Relaxed structures: Cu5Sn4 with Ag on 2 of 15 Cu sites and Al on 2 of 12 Sn sites

The cell and atoms relaxed within their starting symmetry. The learned potential PET-MAD chose the sites of any additives.

The crystal (Ag2Al2Cu13Sn10), relaxed in r2SCAN:
27
Lattice="7.2834 0.0024 0.0028 -3.6396 6.318 0.0092 0.0038 -0.0799 10.2288" pbc="T T T"
Cu -1.357 6.244 0.106
Sn 0.913 2.236 0.158
Ag 3.518 2.096 1.283
Cu -0.309 4.3 1.297
Cu 3.686 6.204 1.288
Cu 4.757 4.242 2.48
Sn 6.056 1.932 2.602
Sn 2.1 4.29 2.561
Al 2.38 0.06 2.754
Cu -0.258 4.211 3.824
Cu 3.634 6.195 3.776
Cu 3.528 2.097 3.87
Sn 1.098 2.113 4.845
Sn 0.98 6.265 4.982
Sn 4.743 4.088 5.238
Ag 7.072 0.027 6.359
Cu 3.421 2.062 6.386
Cu -0.064 4.072 6.377
Cu 1.041 2.076 7.617
Sn -1.19 6.145 7.565
Sn 5.709 2.138 7.839
Sn 2.347 4.288 7.875
Cu 3.352 2.036 8.93
Cu 0.054 -0.035 9.006
Cu -0.204 4.151 8.985
Al 4.663 4.033 10.044
Sn 1.287 6.165 10.224
